Relaxed crystal structures

LaBN2 (R-3c), relaxed in r2SCAN:
{"group": "R-3c", "cell": {"a": 12.265, "c": 7.205}, "sites": [["La", "18e", 0.4541, 0, 0.25], ["B", "18e", 0.1186, 0, 0.25], ["N", "18e", 0.2393, 0, 0.25], ["N", "18e", 0.879, 0, 0.25]]}

LaAlN2 (I-42d), relaxed in r2SCAN:
{"group": "I-42d", "cell": {"a": 5.562, "c": 7.292}, "sites": [["La", "4b", 0, 0, 0.5], ["Al", "4a", 0, 0, 0], ["N", "8d", 0.1701, 0.25, 0.125]]}

NaLaBe4N4 (I422), relaxed in r2SCAN:
{"group": "I422", "cell": {"a": 5.562, "c": 7.146}, "sites": [["La", "2a", 0, 0, 0], ["Na", "2b", 0, 0, 0.5], ["Be", "8j", 0.3733, 0.8733, 0.25], ["N", "8j", 0.1684, 0.6684, 0.25]]}

NaLaBe4N4 (P4/nbm), relaxed in r2SCAN:
{"group": "P4/nbm", "origin": 2, "cell": {"a": 5.568, "c": 7.154}, "sites": [["La", "2a", 0.25, 0.25, 0], ["Na", "2b", 0.25, 0.25, 0.5], ["N", "8m", 0.582, 0.418, 0.2404], ["Be", "8m", 0.6226, 0.3774, 0.7386]]}

KLaBe4N4 (P4/nbm), relaxed in r2SCAN:
{"group": "P4/nbm", "origin": 2, "cell": {"a": 5.587, "c": 8.042}, "sites": [["La", "2a", 0.25, 0.25, 0], ["K", "2b", 0.25, 0.25, 0.5], ["N", "8m", 0.5826, 0.4174, 0.2123], ["Be", "8m", 0.6222, 0.3778, 0.7709]]}

NaLaBe4N4 (P4/mcc), relaxed in r2SCAN:
{"group": "P4/mcc", "cell": {"a": 5.557, "c": 7.288}, "sites": [["La", "2a", 0, 0, 0.25], ["Na", "2c", 0.5, 0.5, 0.25], ["N", "8m", 0.1605, 0.6764, 0], ["Be", "8m", 0.383, 0.8623, 0]]}

RbLaBe4N4 (P4/nbm), relaxed in r2SCAN:
{"group": "P4/nbm", "origin": 2, "cell": {"a": 5.593, "c": 8.42}, "sites": [["La", "2a", 0.25, 0.25, 0], ["Rb", "2b", 0.25, 0.25, 0.5], ["N", "8m", 0.5829, 0.4171, 0.2023], ["Be", "8m", 0.622, 0.378, 0.7819]]}

KLaBe4N4 (I4/mcm), relaxed in r2SCAN:
{"group": "I4/mcm", "cell": {"a": 5.586, "c": 16.14}, "sites": [["La", "4a", 0, 0, 0.25], ["K", "4c", 0, 0, 0], ["N", "16l", 0.1674, 0.6674, 0.1442], ["Be", "16l", 0.3722, 0.8722, 0.1359]]}

KLaBe4N4 (P4/mcc), relaxed in r2SCAN:
{"group": "P4/mcc", "cell": {"a": 5.59, "c": 7.608}, "sites": [["La", "2a", 0, 0, 0.25], ["K", "2c", 0.5, 0.5, 0.25], ["N", "8m", 0.1581, 0.6772, 0], ["Be", "8m", 0.3795, 0.8657, 0]]}
